Relaxed structures from a DFT study of Be on Ru's site in Ru (P63/mmc)

They can include metastable forms and reference structures, such as a clean host or a free molecule. Learned potentials proposed many of the starting structures, and made any amorphous part.

A periodic cell (BeRu95), relaxed in PBEsol:
96
Lattice="10.764 0 0 -5.382 9.3219 0 0 0 12.7418" pbc="T T T"
Be 0.003 1.555 1.059
Ru 2.689 1.558 1.057
Ru 5.386 1.556 1.057
Ru 8.082 1.558 1.057
Ru -1.342 3.879 1.057
Ru 1.349 3.879 1.057
Ru 4.04 3.885 1.057
Ru 6.731 3.885 1.057
Ru -2.689 6.215 1.057
Ru 0.003 6.219 1.057
Ru 2.696 6.215 1.056
Ru 5.385 6.216 1.057
Ru -4.039 8.55 1.057
Ru -1.339 8.545 1.056
Ru 1.346 8.545 1.057
Ru 4.046 8.55 1.056
Ru 1.332 0.788 3.175
Ru 4.04 0.78 3.18
Ru 6.731 0.78 3.179
Ru 9.439 0.788 3.176
Ru 0.004 3.089 3.176
Ru 2.694 3.108 3.176
Ru 5.386 3.11 3.184
Ru 8.077 3.109 3.176
Ru -1.343 5.438 3.179
Ru 1.35 5.438 3.18
Ru 4.041 5.439 3.184
Ru 6.73 5.438 3.184
Ru -2.689 7.769 3.18
Ru 0.004 7.769 3.182
Ru 2.696 7.769 3.179
Ru 5.385 7.77 3.176
Ru 0.004 1.555 5.297
Ru 2.692 1.55 5.299
Ru 5.386 1.554 5.303
Ru 8.079 1.55 5.299
Ru -1.337 3.885 5.299
Ru 1.344 3.885 5.299
Ru 4.037 3.883 5.302
Ru 6.734 3.884 5.302
Ru -2.687 6.216 5.303
Ru 0.004 6.215 5.304
Ru 2.694 6.216 5.303
Ru 5.386 6.22 5.302
Ru -1.343 8.547 5.303
Ru 1.35 8.547 5.304
Ru -4.03 8.551 5.299
Ru 4.037 8.551 5.299
Ru 1.347 0.779 7.427
Ru 4.039 0.782 7.428
Ru 6.732 0.782 7.427
Ru 9.424 0.779 7.428
Ru 0.004 3.106 7.428
Ru 2.693 3.107 7.428
Ru 5.386 3.109 7.428
Ru 8.079 3.107 7.428
Ru -1.345 5.436 7.427
Ru 1.352 5.436 7.428
Ru 4.04 5.439 7.427
Ru 6.731 5.439 7.428
Ru -2.691 7.768 7.428
Ru 0.004 7.769 7.427
Ru 2.698 7.768 7.428
Ru 5.386 7.772 7.427
Ru 0.004 1.555 9.558
Ru 2.692 1.55 9.557
Ru 5.386 1.554 9.552
Ru 8.079 1.55 9.557
Ru -1.337 3.885 9.557
Ru 1.344 3.885 9.556
Ru 4.037 3.883 9.553
Ru 6.734 3.884 9.553
Ru -2.687 6.216 9.552
Ru 0.003 6.215 9.552
Ru 2.694 6.216 9.552
Ru 5.385 6.22 9.553
Ru -1.343 8.547 9.551
Ru 1.35 8.547 9.552
Ru -4.03 8.551 9.557
Ru 4.037 8.551 9.556
Ru 1.332 0.788 11.68
Ru 4.04 0.779 11.676
Ru 6.731 0.78 11.675
Ru 9.439 0.788 11.68
Ru 0.003 3.088 11.68
Ru 2.694 3.109 11.679
Ru 5.386 3.11 11.671
Ru 8.077 3.109 11.679
Ru -1.343 5.438 11.675
Ru 1.35 5.438 11.676
Ru 4.041 5.438 11.671
Ru 6.73 5.439 11.671
Ru -2.689 7.769 11.676
Ru 0.003 7.77 11.673
Ru 2.696 7.769 11.676
Ru 5.385 7.77 11.679
